Relaxed point defects in CaMg2B30C6N24 (P-3)

Each is one defect in a periodic cell, named by the atoms that it adds and removes. Nearby atoms may have rearranged, and its site needn't be the most stable one. Unless it was free, the lattice is the bulk crystal's, which may come from another functional.

One N vacancy (B90C18Ca3Mg6N71, net moment 0.5 μB), relaxed in r2SCAN:
188
Lattice="-7.4638 -4.3092 0 7.4638 -4.3092 0 0 0 27.9179" pbc="T T T"
Mg 0.019 -5.942 0.073
Ca -2.469 -4.51 0.074
Ca 2.511 -4.508 0.066
Mg -4.962 -3.074 0.057
Mg 0.019 -3.072 0.07
Mg 4.992 -3.072 0.058
Mg -2.471 -1.636 0.059
Mg 2.5 -1.632 0.059
Ca 0.008 -0.195 0.069
C 0.854 -7.362 1.877
C -1.641 -5.965 1.905
C 3.338 -5.964 1.88
C -4.161 -4.507 1.88
C 0.819 -4.505 1.875
C 5.788 -4.508 1.884
C -1.639 -3.052 1.898
C 3.341 -3.052 1.879
C 0.852 -1.654 1.874
B -0.838 -7.363 1.986
B -3.32 -5.966 1.994
B 1.66 -5.963 1.985
B -5.774 -4.507 1.987
B -0.802 -4.506 2.014
B 4.179 -4.508 1.991
B -3.321 -3.051 1.991
B 1.656 -3.054 1.985
B -0.837 -1.654 1.985
B -1.243 -3.487 5.222
B -1.244 -7.759 5.259
B 1.233 -7.737 5.268
N -2.46 -6.998 5.273
N -0.029 -6.995 5.272
N 2.481 -7.027 5.288
B -4.96 -5.59 5.277
B -2.448 -5.573 5.258
B -0.04 -5.57 5.263
B 2.474 -5.591 5.275
B 4.981 -5.61 5.268
N -6.219 -4.875 5.285
N -3.687 -4.869 5.29
N 1.202 -4.869 5.289
N 3.733 -4.876 5.288
N 6.222 -4.885 5.284
B -3.739 -3.435 5.269
B 1.252 -3.436 5.264
B 3.743 -3.429 5.272
N -2.473 -2.762 5.27
N -0.015 -2.763 5.258
N 2.495 -2.716 5.291
B -0.003 -1.301 5.262
N -1.247 -7.78 8.742
N 1.241 -7.78 8.742
B -2.491 -7.062 8.749
B -0.003 -7.062 8.749
B 2.484 -7.061 8.747
N -4.979 -5.625 8.742
N -2.491 -5.625 8.746
N -0.003 -5.625 8.747
N 2.485 -5.625 8.742
N 4.973 -5.625 8.741
B -6.223 -4.907 8.746
B -3.735 -4.907 8.748
B 1.241 -4.907 8.748
B 3.729 -4.907 8.746
B 6.216 -4.907 8.745
N -3.735 -3.47 8.742
N -1.247 -3.471 8.745
N 1.241 -3.47 8.742
N 3.729 -3.47 8.742
B -2.491 -2.752 8.747
B -0.003 -2.752 8.747
B 2.485 -2.752 8.746
N -0.003 -1.316 8.741
B -1.247 -4.907 8.751
B -1.25 -7.822 12.211
B 1.238 -7.822 12.211
N -2.494 -7.104 12.206
N -0.006 -7.104 12.206
N 2.482 -7.104 12.206
B -4.982 -5.667 12.211
B -2.494 -5.667 12.211
B -0.006 -5.667 12.211
B 2.482 -5.667 12.211
B 4.97 -5.667 12.211
N -6.226 -4.949 12.206
N -3.738 -4.949 12.206
N -1.25 -4.949 12.206
N 1.238 -4.949 12.206
N 3.726 -4.949 12.206
N 6.214 -4.949 12.206
B -3.738 -3.513 12.211
B -1.25 -3.513 12.211
B 1.238 -3.513 12.211
B 3.726 -3.513 12.211
N -2.494 -2.794 12.206
N -0.006 -2.794 12.206
N 2.482 -2.794 12.206
B -0.006 -1.358 12.211
N -1.251 -7.857 15.669
N 1.237 -7.857 15.669
B -2.495 -7.139 15.674
B -0.007 -7.139 15.674
B 2.481 -7.139 15.674
N -4.982 -5.703 15.669
N -2.495 -5.703 15.669
N -0.007 -5.703 15.669
N 2.481 -5.703 15.669
N 4.969 -5.703 15.669
B -6.226 -4.984 15.674
B -3.739 -4.984 15.674
B -1.251 -4.984 15.674
B 1.237 -4.984 15.674
B 3.725 -4.984 15.674
B 6.213 -4.984 15.674
N -3.739 -3.548 15.669
N -1.251 -3.548 15.669
N 1.237 -3.548 15.669
N 3.725 -3.548 15.669
B -2.495 -2.83 15.674
B -0.007 -2.83 15.674
B 2.481 -2.83 15.674
N -0.007 -1.393 15.669
B -1.25 -7.893 19.137
B 1.238 -7.893 19.137
N -2.494 -7.175 19.133
N -0.006 -7.175 19.133
N 2.481 -7.175 19.133
B -4.982 -5.738 19.137
B -2.494 -5.738 19.137
B -0.006 -5.738 19.137
B 2.481 -5.738 19.137
B 4.969 -5.738 19.137
N -6.226 -5.02 19.133
N -3.738 -5.02 19.133
N -1.25 -5.02 19.133
N 1.238 -5.02 19.133
N 3.725 -5.02 19.133
N 6.213 -5.02 19.133
B -3.738 -3.584 19.137
B -1.25 -3.584 19.137
B 1.238 -3.584 19.137
B 3.725 -3.584 19.137
N -2.494 -2.866 19.133
N -0.006 -2.866 19.133
N 2.481 -2.866 19.133
B -0.006 -1.429 19.137
B -0.006 -7.205 22.603
N -2.492 -5.769 22.599
N -0.005 -5.769 22.6
N 2.484 -5.769 22.598
B -3.737 -5.051 22.603
B -1.249 -5.05 22.605
B 1.239 -5.051 22.603
B 3.727 -5.05 22.604
N -6.225 -3.613 22.599
N -3.738 -3.615 22.596
N -1.249 -3.613 22.601
N 1.238 -3.615 22.595
N 3.726 -3.613 22.6
N 6.214 -3.615 22.596
B -4.981 -2.896 22.603
B -2.494 -2.896 22.603
B -0.005 -2.896 22.603
B 2.482 -2.896 22.603
B 4.971 -2.896 22.604
N -2.493 -1.459 22.599
N -0.004 -1.459 22.597
N 2.483 -1.459 22.599
B -1.249 -0.742 22.602
B 1.239 -0.741 22.603
B 0.863 -7.359 26.072
B -1.624 -5.963 26.071
B 3.351 -5.963 26.068
B -4.149 -4.508 26.071
B 0.83 -4.506 26.074
B 5.802 -4.507 26.064
B -1.624 -3.049 26.071
B 3.35 -3.049 26.069
B 0.863 -1.653 26.073
C -0.821 -7.356 26.187
C -3.31 -5.964 26.192
C 1.667 -5.963 26.192
C -5.76 -4.507 26.189
C -0.781 -4.507 26.201
C 4.195 -4.506 26.189
C -3.309 -3.048 26.193
C 1.668 -3.049 26.192
C -0.822 -1.656 26.187
